Relaxed structures from a DFT study of interstitial H in amorphous InGaZnO4 of low density (5.53 g/cm³)

They can include metastable forms and reference structures, such as a clean host or a free molecule. Learned potentials proposed many of the starting structures, and made any amorphous part.

A periodic cell (Ga24HIn24O96Zn24, charge -1), relaxed in r2SCAN:
169
Lattice="13.1285 0 0 0 13.1285 0 0 0 13.1285" pbc="T T T"
Ga 11.565 0.321 0.033
O 2.878 2.292 0.119
Zn 6.159 3.575 0.09
O 7.677 0.127 0.207
Zn 1.492 0.776 0.302
O 1.198 7.587 0.252
Zn 0.071 10.73 0.297
O 11.322 11.575 0.379
In 5.442 9.891 0.586
Ga 5.965 0.443 0.716
O 0.443 3.967 0.731
In 10.143 6.489 0.654
O 6.093 7.936 0.66
O 11.196 8.405 0.664
O 2.794 5.396 0.848
O 3.339 9.667 0.756
Zn 10.078 9.882 0.783
O 5.016 12.025 0.842
O 12.902 1.004 1.108
O 5.787 5.183 1.085
Zn 9.327 2.874 1.289
O 10.586 4.465 1.323
Zn 0.464 5.947 1.292
O 8.454 10.637 1.299
Ga 2.027 8.643 1.542
In 3.128 11.633 1.555
Zn 3.85 1.933 1.933
O 0.556 9.824 2.004
O 2.55 0.463 2.088
Zn 13.023 2.554 2.079
Ga 4.197 5.2 2.071
O 8.917 7.049 2.148
O 5.69 1.258 2.349
Zn 12.148 8.531 2.315
H 5.924 9.958 2.296
In 6.767 6.899 2.351
O 12.795 6.731 2.808
O 3.825 3.591 2.89
O 9.688 2.648 3.127
O 2.35 7.94 3.159
In 7.628 10.554 3.17
O 4.769 6.5 3.258
Zn 10.869 4.233 3.385
O 12.722 3.623 3.509
O 3.021 11.004 3.545
O 7.356 8.535 3.704
Zn 1.751 0.205 3.808
Ga 6.034 0.374 3.931
O 5.94 11.642 3.94
O 7.537 5.738 3.957
Zn 1.218 10.258 3.971
O 11.077 8.264 4.091
In 9.287 6.972 4.196
Ga 3.689 7.593 4.293
O 7.799 0.413 4.385
O 1.796 1.95 4.534
Ga 8.921 1.865 4.549
Ga 12.708 7.316 4.541
O 9.118 10.863 4.601
Ga 4.443 10.807 4.669
O 0.818 12.04 4.763
O 4.63 1.044 4.924
In 3.659 3.035 4.901
O 10.512 5.392 4.874
Ga 0.594 3.255 4.986
O 0.545 8.813 5.017
O 4.712 8.997 5.005
Ga 7.027 4.657 5.235
Zn 10.231 9.512 5.346
O 7.912 3.033 5.554
O 2.021 4.293 5.575
O 5.27 4.316 5.637
O 10.028 0.946 5.725
In 6.738 8.701 5.653
Zn 8.985 12.425 5.655
O 13.069 6.231 5.99
O 3.153 6.901 5.995
O 8.79 8.069 6
O 12.475 3.225 6.325
O 4.357 11.592 6.335
Ga 1.693 5.84 6.451
Ga 4.207 0.4 6.623
Ga 1.106 12.323 6.568
O 7 10.511 6.734
In 11.395 5.042 6.767
Zn 0.26 9.409 6.763
O 11.389 9.865 6.836
O 7.71 5.198 6.916
In 11.473 1.571 7.039
O 2.413 0.371 7.116
O 3.966 2.475 7.075
O 12.6 12.926 7.186
O 1.518 10.716 7.32
Ga 8.245 3.466 7.376
Ga 5.214 3.81 7.417
O 6.282 7.699 7.422
O 10.032 3.404 7.666
In 4.361 7.112 7.742
Ga 5.668 11.419 7.735
O 9.315 11.967 7.749
In 8.328 6.968 7.794
Zn 11.312 11.654 7.751
O 5.505 0.146 7.944
Zn 2.357 2.122 7.949
O 10.573 6.722 7.87
Ga 8.314 10.398 8.037
O 6.668 2.992 8.192
O 1.627 5.752 8.323
O 4.568 5.165 8.469
O 0.152 8.576 8.608
In 11.137 8.668 8.578
Zn 2.9 10.277 8.568
O 3.014 8.262 8.786
O 8.99 8.884 8.808
O 0.945 2.588 8.94
O 11.957 4.818 8.965
O 11.369 1.262 9.107
O 4.723 10.581 9.101
Ga 1.447 7.399 9.176
Zn 5.9 1.591 9.289
O 7.181 11.127 9.31
O 11.585 10.648 9.426
Zn 8.459 12.712 9.451
In 10.723 3.099 9.746
Ga 10.696 5.997 9.739
O 8.768 6.09 9.685
In 0.708 4.455 9.855
Zn 0.293 10.109 9.964
Zn 5.984 9.523 10.104
O 1.922 10.987 10.141
O 4.319 2.526 10.156
In 0.043 1.202 10.252
O 8.739 2.749 10.273
O 7.006 0.505 10.426
In 4.295 4.628 10.469
O 11.053 7.636 10.582
Zn 5.705 12.136 10.648
O 6.744 7.94 10.659
O 0.824 6.851 10.826
In 8.806 8.029 10.963
O 12.595 3.075 11.106
O 10.436 4.713 11.189
O 9.368 12.544 11.193
O 1.84 0.864 11.322
O 2.269 4.434 11.29
In 8.303 4.607 11.269
O 4.109 6.55 11.33
In 11.043 11.187 11.332
O 4.098 12.855 11.349
O 6.199 4.691 11.44
Ga 2.377 12.177 11.372
O 12.33 12.921 11.527
Ga 3.816 1.565 11.659
O 12.776 9.62 11.803
In 8.496 1.393 11.858
O 9.42 9.833 11.883
O 6.218 10.598 11.865
Ga 12.621 7.743 12.034
Zn 2.437 6.699 12.162
In 6.024 6.675 12.216
O 8.49 6.478 12.422
In 8.065 11.38 12.487
In 11.719 3.976 12.741
O 5.369 1.852 12.783
O 12.105 6.143 12.893
O 10.416 1.762 13.004
O 8.062 3.206 13.016
Ga 2.111 3.937 13.07
O 1.676 11.885 13.102

A periodic cell (Ga24HIn24O96Zn24, charge -1), relaxed in HSE06:
169
Lattice="13.1285 0 0 0 13.1285 0 0 0 13.1285" pbc="T T T"
Ga 11.545 0.31 0.02
O 7.654 0.154 0.138
O 2.812 2.27 0.075
Zn 6.226 3.582 0.144
Zn 1.469 0.756 0.317
O 1.335 7.531 0.304
Zn 0.071 10.712 0.283
O 11.32 11.568 0.374
In 5.498 9.882 0.645
Ga 5.976 0.452 0.725
O 0.485 4.104 0.68
O 3.001 5.323 0.717
O 6.128 7.898 0.69
O 3.381 9.694 0.729
In 10.054 6.5 0.777
Zn 10.02 10.036 0.824
O 5.061 12.022 0.859
O 12.865 1.084 1.044
O 10.854 8.412 1.023
Zn 9.415 2.854 1.216
O 10.686 4.449 1.25
O 5.907 5.099 1.273
Zn 0.416 6.044 1.27
O 8.322 10.723 1.259
Ga 2.078 8.678 1.526
In 3.169 11.648 1.531
Zn 3.85 1.918 1.897
Zn 12.971 2.665 1.974
O 0.563 9.809 1.965
O 2.544 0.455 2.078
Ga 4.24 5.114 2.074
Zn 12.173 8.564 2.349
O 5.701 1.262 2.358
O 8.788 6.373 2.36
In 6.729 6.873 2.425
H 5.849 9.891 2.378
O 3.775 3.546 2.907
O 12.857 6.779 2.851
O 9.657 2.693 3.092
O 4.67 6.514 3.191
O 2.391 8.252 3.248
In 7.689 10.641 3.191
Zn 10.839 4.251 3.383
O 12.698 3.622 3.49
O 3.097 11.097 3.535
O 7.58 8.619 3.593
Zn 1.803 0.149 3.832
Ga 6.035 0.405 3.94
O 6.009 11.675 3.93
Zn 1.357 10.154 3.961
O 11.049 8.233 4.145
In 9.271 7.005 4.274
Ga 3.689 7.603 4.293
O 7.772 0.521 4.459
Ga 8.903 1.963 4.543
O 7.175 6.315 4.508
O 9.226 10.985 4.547
O 1.771 1.897 4.588
Ga 12.679 7.326 4.583
Ga 4.528 10.786 4.617
O 0.877 11.947 4.772
O 4.606 1.012 4.93
In 3.63 2.988 4.913
Ga 0.58 3.235 4.949
O 10.448 5.378 4.9
O 4.805 8.968 4.916
O 0.513 8.809 5.057
Zn 10.247 9.577 5.317
Ga 6.961 4.795 5.38
O 7.967 3.229 5.503
O 2.005 4.287 5.521
In 6.777 8.523 5.538
Zn 9.007 12.509 5.648
O 10.006 1.056 5.734
O 5.234 4.266 5.664
O 13.057 6.205 5.989
O 3.157 6.891 5.98
O 8.821 8.144 6.069
O 12.473 3.225 6.303
O 4.371 11.526 6.299
Ga 1.69 5.821 6.415
Ga 4.201 0.322 6.609
Ga 1.081 12.281 6.563
O 6.981 10.408 6.658
In 11.386 5.024 6.754
Zn 0.266 9.423 6.787
O 11.393 9.874 6.837
In 11.489 1.583 7.031
O 2.418 0.289 7.113
O 3.931 2.429 7.081
O 7.634 5.193 7.097
O 12.566 12.923 7.129
Ga 8.242 3.466 7.385
Ga 5.183 3.74 7.434
O 6.268 7.695 7.408
O 1.452 10.735 7.456
O 10.026 3.422 7.676
In 4.377 7.057 7.728
Ga 5.686 11.34 7.686
O 9.296 11.933 7.694
In 8.3 6.997 7.834
Zn 11.299 11.652 7.755
O 5.497 0.073 7.919
Zn 2.312 2.024 7.916
O 10.557 6.705 7.851
Ga 8.311 10.334 7.928
O 6.661 2.879 8.109
O 1.634 5.738 8.288
O 4.58 5.121 8.479
In 11.13 8.661 8.528
O 0.14 8.542 8.622
Zn 2.903 10.253 8.627
O 3.03 8.228 8.739
O 9.014 8.886 8.816
O 0.927 2.541 8.921
O 11.976 4.817 8.945
O 11.385 1.29 9.095
Ga 1.464 7.382 9.139
O 4.731 10.609 9.121
O 7.188 11.052 9.223
Zn 5.887 1.529 9.256
O 11.585 10.636 9.429
Zn 8.409 12.634 9.409
In 10.719 3.107 9.733
Ga 10.686 5.992 9.678
O 8.775 6.125 9.717
In 0.744 4.408 9.777
Zn 0.282 10.115 9.949
Zn 6.024 9.527 10.097
O 4.371 2.524 10.196
In 0.015 1.211 10.281
O 8.737 2.781 10.262
O 1.953 10.867 10.256
O 6.976 0.443 10.403
In 4.343 4.624 10.486
O 11.084 7.626 10.517
Zn 5.619 12.093 10.599
O 6.798 7.953 10.662
O 0.876 6.856 10.809
In 8.847 8.041 10.98
O 12.605 3.109 11.1
O 10.453 4.736 11.142
O 9.341 12.515 11.136
O 2.291 4.428 11.22
O 1.809 0.825 11.272
In 8.327 4.627 11.295
O 4.168 6.568 11.279
In 11.01 11.183 11.317
Ga 2.361 12.166 11.386
O 4.076 12.86 11.396
O 6.223 4.733 11.502
O 12.295 12.901 11.514
Ga 3.822 1.566 11.678
In 8.49 1.388 11.804
Ga 12.612 7.704 11.811
O 12.72 9.566 11.825
O 9.415 9.847 11.897
O 6.194 10.583 11.865
Zn 2.532 6.709 12.176
In 6.056 6.724 12.194
O 8.537 6.511 12.443
In 8.018 11.408 12.425
In 11.801 4.175 12.655
O 5.316 1.89 12.87
O 12.049 6.319 12.909
O 10.33 1.654 12.977
O 8.101 3.213 12.972
Ga 2.143 3.951 13.007
O 1.665 11.886 13.116

A periodic cell (Ga24HIn24O96Zn24, charge -1), relaxed in r2SCAN:
169
Lattice="13.1285 0 0 0 13.1285 0 0 0 13.1285" pbc="T T T"
O 7.763 0.086 0.223
Zn 6.174 3.52 0.16
Zn 0.107 10.813 0.344
O 1.45 7.527 0.384
O 11.439 11.803 0.397
Zn 1.481 0.75 0.649
O 3.091 5.188 0.565
In 5.644 9.868 0.562
O 0.456 4.227 0.66
Ga 6.072 0.367 0.798
O 6.006 7.89 0.827
Zn 9.447 9.065 0.839
In 9.852 6.513 0.868
O 3.514 9.675 0.853
O 12.863 1.248 1.087
O 5.249 11.882 1.06
Zn 9.393 2.887 1.212
O 10.633 4.491 1.249
O 5.878 5.115 1.21
Zn 0.277 6.183 1.233
O 7.798 10.302 1.166
In 3.246 11.644 1.498
Ga 2.104 8.708 1.598
H 10.853 10.901 1.57
Zn 4.031 1.908 1.838
Zn 12.93 2.839 1.988
Ga 4.194 5.059 2.025
O 0.661 9.935 1.998
O 2.733 0.463 2.145
O 10.553 10.1 2.092
O 5.843 1.209 2.42
O 8.64 6.09 2.536
In 6.657 6.82 2.516
Zn 12.018 8.932 2.478
O 12.733 7.119 2.726
O 3.807 3.482 2.883
O 9.645 2.64 3.08
O 4.579 6.445 3.183
In 7.962 10.646 3.215
O 2.363 8.31 3.348
Zn 10.746 4.253 3.397
O 12.679 3.788 3.508
O 3.162 11.165 3.543
O 7.535 8.648 3.567
O 6.083 11.534 3.841
Zn 2.141 0.091 3.995
Ga 6.024 0.283 3.983
Zn 1.432 10.207 4.011
In 9.2 6.98 4.34
Ga 3.67 7.566 4.319
O 10.945 8.205 4.258
Ga 12.639 7.397 4.541
O 7.72 0.502 4.603
O 1.74 1.883 4.588
Ga 8.862 1.959 4.554
O 7.013 6.413 4.648
Ga 4.57 10.778 4.642
O 9.27 11.053 4.707
O 4.495 0.874 4.896
In 3.578 2.952 4.936
Ga 0.571 3.254 4.941
O 10.364 5.339 4.934
O 4.801 8.949 4.872
O 0.385 8.947 5.026
O 1.112 11.955 4.974
O 2.001 4.348 5.422
Ga 6.894 4.811 5.413
Zn 10.247 9.585 5.401
O 7.945 3.269 5.486
In 6.741 8.547 5.565
O 5.185 4.206 5.675
O 9.988 1.099 5.764
Zn 8.96 12.565 5.805
O 13.046 6.25 5.919
O 3.151 6.908 6.009
O 8.774 8.18 6.111
O 12.453 3.275 6.279
O 4.395 11.508 6.322
Ga 1.669 5.835 6.39
O 6.995 10.439 6.648
Ga 4.195 0.348 6.68
In 11.372 5.063 6.749
Zn 0.228 9.456 6.788
Ga 1.141 12.334 6.756
O 11.366 9.937 6.913
In 11.511 1.623 7.028
O 3.903 2.337 7.149
O 7.574 5.201 7.128
O 12.587 12.952 7.212
Ga 8.239 3.482 7.375
Ga 5.148 3.657 7.446
O 2.526 0.172 7.452
O 6.231 7.775 7.502
O 10.013 3.458 7.693
O 1.305 10.753 7.737
Ga 5.712 11.347 7.713
In 4.363 7.023 7.777
Zn 11.277 11.718 7.83
O 9.29 11.953 7.756
O 5.576 0.079 7.916
O 10.511 6.726 7.854
In 8.253 7.012 7.862
Ga 8.32 10.319 7.927
O 6.673 2.867 8.123
O 1.616 5.777 8.262
O 4.554 5.062 8.478
O 0.095 8.518 8.584
In 11.096 8.685 8.582
Zn 2.704 1.729 8.682
O 0.98 2.525 8.749
Zn 2.934 10.226 8.733
O 3.019 8.238 8.753
O 11.955 4.835 8.923
O 8.977 8.886 8.876
O 11.32 1.272 9.081
Ga 1.437 7.408 9.159
O 4.735 10.664 9.179
O 7.189 11.037 9.218
Zn 6.008 1.488 9.264
O 11.583 10.67 9.499
Zn 8.428 12.586 9.477
In 0.741 4.351 9.65
Zn 0.342 10.344 9.608
Ga 10.65 5.985 9.665
O 8.726 6.114 9.734
In 10.7 3.096 9.751
In 0.045 1.217 10.132
O 4.316 2.384 10.126
Zn 6.04 9.502 10.084
O 8.7 2.72 10.249
O 1.984 10.649 10.446
O 6.978 0.397 10.496
In 4.287 4.59 10.485
O 11.039 7.62 10.524
O 2.044 0.699 10.581
Zn 5.575 12.084 10.635
O 6.728 7.95 10.799
O 0.894 6.933 10.852
In 8.785 7.944 11.05
O 12.62 3.114 11.064
O 2.257 4.389 11.118
O 10.396 4.737 11.133
O 9.414 12.465 11.173
In 8.238 4.54 11.262
O 4.174 6.56 11.277
Ga 2.339 12.153 11.337
O 6.117 4.57 11.509
In 11.117 11.122 11.476
O 12.44 12.96 11.471
Ga 3.779 1.47 11.667
O 4.091 12.756 11.66
In 8.553 1.338 11.831
Ga 12.576 7.755 11.764
O 6.245 10.617 11.807
O 12.609 9.582 12.03
O 9.446 9.741 12.024
Zn 2.558 6.751 12.19
In 6.017 6.609 12.325
In 8.1 11.351 12.445
O 8.279 6.326 12.463
In 11.77 4.229 12.628
O 10.412 1.801 12.886
Ga 2.055 3.917 12.906
O 12 6.42 12.914
O 2.589 2.163 12.984
O 8.035 3.116 12.993
Ga 11.656 0.468 13.057
O 5.169 1.812 13.065
O 1.691 12.023 13.115

A periodic cell (Ga24HIn24O96Zn24, charge -1), relaxed in HSE06:
169
Lattice="13.1285 0 0 0 13.1285 0 0 0 13.1285" pbc="T T T"
O 5.171 1.837 0.076
O 7.763 0.081 0.221
Zn 6.218 3.567 0.214
Zn 0.147 10.828 0.312
O 11.464 11.783 0.411
O 3.206 5.036 0.516
O 1.593 7.445 0.467
Zn 1.506 0.757 0.583
O 0.484 4.225 0.624
In 5.66 9.881 0.575
O 6.018 7.901 0.832
Zn 9.473 9.077 0.845
Ga 6.111 0.363 0.864
In 9.832 6.518 0.901
O 3.552 9.701 0.883
O 5.234 11.904 1.037
O 12.893 1.222 1.106
Zn 9.434 2.886 1.214
O 10.655 4.51 1.214
Zn 0.303 6.197 1.23
O 7.799 10.322 1.186
O 5.911 5.103 1.318
In 3.245 11.662 1.492
Ga 2.161 8.71 1.612
H 10.899 10.886 1.578
Zn 12.961 2.853 1.944
Zn 4.101 1.87 2.013
Ga 4.201 5.028 2.049
O 0.701 9.925 1.953
O 2.728 0.485 2.116
O 10.598 10.087 2.092
O 5.909 1.185 2.485
In 6.634 6.818 2.532
Zn 12.059 8.922 2.462
O 8.62 6.107 2.553
O 12.749 7.114 2.732
O 3.827 3.479 2.962
O 9.644 2.656 3.096
O 4.528 6.465 3.167
In 7.939 10.621 3.236
Zn 10.775 4.234 3.416
O 2.389 8.39 3.38
O 12.699 3.774 3.484
O 3.159 11.231 3.55
O 7.473 8.647 3.584
Zn 2.033 0.091 3.947
O 6.09 11.54 3.853
Zn 1.405 10.198 3.978
Ga 6.071 0.28 4.054
Ga 3.663 7.577 4.335
O 10.906 8.156 4.255
In 9.175 6.936 4.365
Ga 12.599 7.378 4.541
O 7.763 0.503 4.64
O 1.742 1.884 4.575
Ga 8.879 1.976 4.574
O 6.977 6.389 4.65
Ga 4.562 10.785 4.632
O 9.262 11.032 4.699
O 4.577 0.936 4.947
Ga 0.561 3.245 4.93
O 10.367 5.324 4.945
O 4.787 8.961 4.897
O 0.992 11.933 4.888
In 3.563 2.944 5.001
O 0.333 8.936 5
Ga 6.856 4.802 5.44
Zn 10.238 9.554 5.386
O 7.93 3.272 5.494
O 1.982 4.321 5.459
In 6.722 8.534 5.58
O 5.159 4.191 5.74
O 10.02 1.115 5.765
Zn 9.02 12.564 5.791
O 13.033 6.235 5.91
O 3.14 6.885 6.007
O 8.746 8.145 6.103
O 12.421 3.27 6.244
O 4.425 11.523 6.308
Ga 1.649 5.827 6.39
Ga 4.203 0.338 6.677
O 6.984 10.412 6.678
Ga 1.079 12.288 6.673
In 11.362 5.058 6.756
Zn 0.198 9.437 6.766
O 11.338 9.927 6.913
In 11.532 1.623 7.034
O 7.573 5.209 7.13
O 2.462 0.186 7.224
O 3.872 2.323 7.23
O 12.56 12.936 7.197
Ga 8.229 3.495 7.374
Ga 5.119 3.641 7.507
O 6.214 7.742 7.494
O 9.998 3.482 7.707
O 1.304 10.739 7.689
Ga 5.704 11.341 7.72
In 4.354 6.997 7.766
Zn 11.259 11.703 7.839
O 9.279 11.953 7.759
O 10.504 6.73 7.853
In 8.242 7.014 7.87
Ga 8.31 10.332 7.946
O 5.524 0.065 7.971
O 6.675 2.867 8.125
O 1.582 5.778 8.257
O 4.55 5.067 8.516
Zn 2.525 1.607 8.571
O 0.077 8.513 8.562
In 11.084 8.688 8.577
O 0.866 2.52 8.701
O 3.01 8.211 8.716
Zn 2.93 10.191 8.731
O 11.95 4.847 8.923
O 8.973 8.891 8.866
O 11.272 1.282 9.069
Ga 1.422 7.412 9.138
O 4.736 10.639 9.17
O 7.185 11.057 9.232
Zn 6.001 1.506 9.286
O 11.586 10.668 9.51
Zn 8.433 12.598 9.491
In 0.737 4.32 9.614
Ga 10.635 5.992 9.649
Zn 0.351 10.352 9.566
In 10.694 3.115 9.744
O 8.72 6.129 9.739
In 13.101 1.201 10.124
Zn 6.046 9.521 10.105
O 4.431 2.465 10.248
O 1.921 0.538 10.256
O 8.721 2.735 10.293
O 1.99 10.618 10.435
O 6.994 0.419 10.51
In 4.311 4.622 10.528
O 11.031 7.627 10.508
Zn 5.59 12.098 10.623
O 6.76 7.983 10.82
O 0.922 7.039 10.858
O 12.598 3.123 11.056
O 2.234 4.485 11.082
O 10.399 4.758 11.122
In 8.804 7.944 11.06
Ga 2.338 12.181 11.244
O 9.409 12.45 11.189
In 8.251 4.547 11.291
O 4.212 6.587 11.283
In 11.12 11.13 11.486
O 12.401 12.976 11.495
O 6.142 4.62 11.567
O 4.071 12.832 11.562
Ga 12.557 7.784 11.724
Ga 3.961 1.531 11.752
O 6.243 10.642 11.826
In 8.569 1.337 11.851
O 12.596 9.591 12.034
O 9.444 9.745 12.029
Zn 2.559 6.752 12.134
In 6.044 6.652 12.32
O 8.295 6.339 12.465
In 8.104 11.349 12.456
In 11.803 4.313 12.596
O 2.502 2.118 12.754
Ga 2.063 3.892 12.841
O 10.388 1.742 12.943
O 12.063 6.448 12.891
O 8.051 3.114 13.005
Ga 11.659 0.451 13.105
O 1.737 12.035 13.051
